Relaxed crystal structures

V2CuSn (P4/mmm), relaxed in r2SCAN:
{"group": "P4/mmm", "cell": {"a": 4.586, "c": 5.822}, "sites": [["V", "2e", 0, 0.5, 0.5], ["V", "2g", 0, 0, 0.2778], ["Cu", "2h", 0.5, 0.5, 0.2868], ["Sn", "2f", 0, 0.5, 0]]}

V2Sn (I4/mmm), relaxed in r2SCAN:
{"group": "I4/mmm", "cell": {"a": 3.969, "c": 13.236}, "sites": [["V", "4c", 0, 0.5, 0], ["V", "4e", 0, 0, 0.3666], ["Sn", "4e", 0, 0, 0.1523]]}

V2CuSn (Imm2), relaxed in r2SCAN:
{"group": "Imm2", "cell": {"a": 3.452, "b": 4.298, "c": 8.338}, "sites": [["V", "2a", 0, 0, 0], ["V", "2b", 0, 0.5, 0.2567], ["Cu", "2a", 0, 0, 0.5106], ["Sn", "2b", 0, 0.5, 0.7705]]}

V2CuSn (P4mm), relaxed in r2SCAN:
{"group": "P4mm", "cell": {"a": 3.251, "c": 11.597}, "sites": [["V", "1a", 0, 0, 0.4313], ["V", "1a", 0, 0, 0.7133], ["V", "1b", 0.5, 0.5, 0.327], ["V", "1b", 0.5, 0.5, 0.8255], ["Cu", "1a", 0, 0, 0.9446], ["Cu", "1b", 0.5, 0.5, 0.0508], ["Sn", "1a", 0, 0, 0.1837], ["Sn", "1b", 0.5, 0.5, 0.5731]]}

V2CuSn (P-1), relaxed in r2SCAN:
{"group": "P-1", "cell": {"a": 5.021, "b": 5.02, "c": 23.299, "alpha": 92.74, "beta": 90.56, "gamma": 57.06}, "sites": [["Cu", "2i", 0.0588, 0.0941, 0.0465], ["Cu", "2i", 0.5883, 0.0846, 0.0473], ["Cu", "2i", 0.0848, 0.5759, 0.0453], ["Cu", "2i", 0.5667, 0.6092, 0.0425], ["Sn", "2i", 0.2882, 0.1503, 0.1445], ["V", "2i", 0.6123, 0.4659, 0.1456], ["V", "2i", 0.9622, 0.8337, 0.1474], ["Sn", "2i", 0.7765, 0.6786, 0.2472], ["V", "2i", 0.0977, -0.0008, 0.2463], ["V", "2i", 0.4569, 0.3589, 0.2463], ["Sn", "2i", 0.2663, 0.2074, 0.3478], ["V", "2i", 0.5872, 0.5284, 0.3481], ["V", "2i", 0.9454, 0.8866, 0.3481], ["Sn", "2i", 0.7554, 0.7358, 0.4493], ["V", "2i", 0.0766, 0.057, 0.4493], ["V", "2i", 0.4343, 0.4146, 0.4493]]}

V2CuSn (C2/m), relaxed in r2SCAN:
{"group": "C2/m", "cell": {"a": 8.823, "b": 4.796, "c": 57.916, "beta": 91.27}, "sites": [["V", "4i", 0.016, 0, 0.1138], ["V", "4i", 0.0263, 0, 0.1945], ["V", "4i", 0.0385, 0, 0.276], ["V", "4i", 0.0503, 0, 0.3574], ["V", "4i", 0.0622, 0, 0.4389], ["V", "4i", 0.0741, 0, 0.5204], ["V", "4i", 0.0859, 0, 0.6018], ["V", "4i", 0.0978, 0, 0.6833], ["V", "4i", 0.1097, 0, 0.7648], ["V", "4i", 0.1208, 0, 0.8463], ["V", "4i", 0.3735, 0, 0.1132], ["V", "4i", 0.3846, 0, 0.1945], ["V", "4i", 0.3963, 0, 0.276], ["V", "4i", 0.4081, 0, 0.3574], ["V", "4i", 0.42, 0, 0.4389], ["V", "4i", 0.4319, 0, 0.5204], ["V", "4i", 0.4437, 0, 0.6018], ["V", "4i", 0.4556, 0, 0.6833], ["V", "4i", 0.4674, 0, 0.7648], ["V", "4i", 0.4802, 0, 0.8464], ["Cu", "2a", 0, 0, 0], ["Cu", "2b", 0, 0.5, 0], ["Cu", "4e", 0.25, 0.25, 0], ["Cu", "4i", 0.1611, 0, 0.0359], ["Cu", "4i", 0.1656, 0, 0.9266], ["Cu", "4i", 0.3215, 0, 0.0704], ["Cu", "4i", 0.3345, 0, 0.9631], ["Cu", "8j", 0.0757, 0.2515, 0.0734], ["Cu", "8j", 0.0851, 0.2492, 0.9639], ["Sn", "4i", 0.2003, 0, 0.154], ["Sn", "4i", 0.2114, 0, 0.2352], ["Sn", "4i", 0.2233, 0, 0.3167], ["Sn", "4i", 0.2352, 0, 0.3982], ["Sn", "4i", 0.247, 0, 0.4796], ["Sn", "4i", 0.2589, 0, 0.5611], ["Sn", "4i", 0.2708, 0, 0.6426], ["Sn", "4i", 0.2826, 0, 0.7241], ["Sn", "4i", 0.2946, 0, 0.8056], ["Sn", "4i", 0.3072, 0, 0.8873]]}

V2CuSn (P4/nmm), relaxed in r2SCAN:
{"group": "P4/nmm", "origin": 2, "cell": {"a": 3.346, "c": 33.525}, "sites": [["V", "2c", 0.25, 0.25, 0.126], ["V", "2c", 0.25, 0.25, 0.218], ["V", "2c", 0.25, 0.25, 0.3871], ["V", "2c", 0.25, 0.25, 0.4814], ["V", "2c", 0.25, 0.25, 0.6502], ["V", "2c", 0.25, 0.25, 0.7443], ["Cu", "2a", 0.75, 0.25, 0], ["Cu", "2c", 0.25, 0.25, 0.0528], ["Cu", "2c", 0.25, 0.25, 0.9223], ["Sn", "2c", 0.25, 0.25, 0.3027], ["Sn", "2c", 0.25, 0.25, 0.5658], ["Sn", "2c", 0.25, 0.25, 0.8287]]}

V2CuSn (P42/mmc), relaxed in r2SCAN:
{"group": "P4_2/mmc", "cell": {"a": 5.018, "c": 4.934}, "sites": [["Cu", "2e", 0, 0, 0.25], ["Sn", "2c", 0, 0.5, 0], ["V", "4k", 0.2591, 0.5, 0.5]]}

V2CuSn (I4/mcm), relaxed in r2SCAN:
{"group": "I4/mcm", "cell": {"a": 10.313, "c": 4.781}, "sites": [["Cu", "4a", 0, 0, 0.25], ["Cu", "4b", 0, 0.5, 0.25], ["Sn", "8h", 0.1608, 0.6608, 0], ["V", "16k", 0.0743, 0.2099, 0]]}

V2CuSn (C2/m), relaxed in r2SCAN:
{"group": "C2/m", "cell": {"a": 8.809, "b": 4.803, "c": 23.721, "beta": 101.17}, "sites": [["Cu", "4i", 0.1138, 0, 0.0424], ["Cu", "4i", 0.5986, 0, 0.0429], ["Cu", "8j", 0.3561, 0.2547, 0.048], ["Sn", "4i", 0.0619, 0, 0.1445], ["V", "4i", 0.3888, 0, 0.1471], ["V", "4i", 0.7451, 0, 0.1457], ["Sn", "4i", 0.619, 0, 0.2472], ["V", "4i", 0.938, 0, 0.2462], ["V", "4i", 0.2974, 0, 0.2464], ["Sn", "4i", 0.1707, 0, 0.3479], ["V", "4i", 0.4918, 0, 0.348], ["V", "4i", 0.8497, 0, 0.3481], ["Sn", "4i", 0.7236, 0, 0.4493], ["V", "4i", 0.0449, 0, 0.4493], ["V", "4i", 0.4022, 0, 0.4493]]}

V2CuSn (C2/m), relaxed in r2SCAN:
{"group": "C2/m", "cell": {"a": 9.518, "b": 5.765, "c": 13.276, "beta": 91.8}, "sites": [["V", "4i", 0.1322, 0, 0.2485], ["V", "4i", 0.1315, 0, 0.9123], ["V", "8j", 0.084, 0.2388, 0.0849], ["V", "8j", 0.0873, 0.2312, 0.7479], ["Cu", "4i", 0.157, 0, 0.5791], ["Cu", "8j", 0.0747, 0.2237, 0.421], ["Sn", "4i", 0.3329, 0, 0.4221], ["Sn", "4i", 0.3353, 0, 0.0836], ["Sn", "4i", 0.3425, 0, 0.7376]]}

V2CuSn (P21/m), relaxed in r2SCAN:
{"group": "P2_1/m", "cell": {"a": 5.525, "b": 4.414, "c": 19.868, "beta": 94.23}, "sites": [["V", "2e", 0.0147, 0.25, 0.0821], ["V", "2e", 0.2577, 0.25, 0.9637], ["V", "2e", 0.2771, 0.25, 0.2186], ["V", "2e", 0.3336, 0.25, 0.7142], ["V", "2e", 0.5394, 0.25, 0.8322], ["V", "2e", 0.7472, 0.25, 0.2207], ["V", "2e", 0.8063, 0.25, 0.7057], ["V", "2e", 0.8114, 0.25, 0.968], ["Cu", "2e", 0.0181, 0.25, 0.5753], ["Cu", "2e", 0.225, 0.25, 0.4651], ["Cu", "2e", 0.4712, 0.25, 0.34], ["Cu", "2e", 0.7529, 0.25, 0.4643], ["Sn", "2e", 0.0297, 0.25, 0.8326], ["Sn", "2e", 0.5093, 0.25, 0.0869], ["Sn", "2e", 0.5203, 0.25, 0.5809], ["Sn", "2e", 0.9684, 0.25, 0.3453]]}
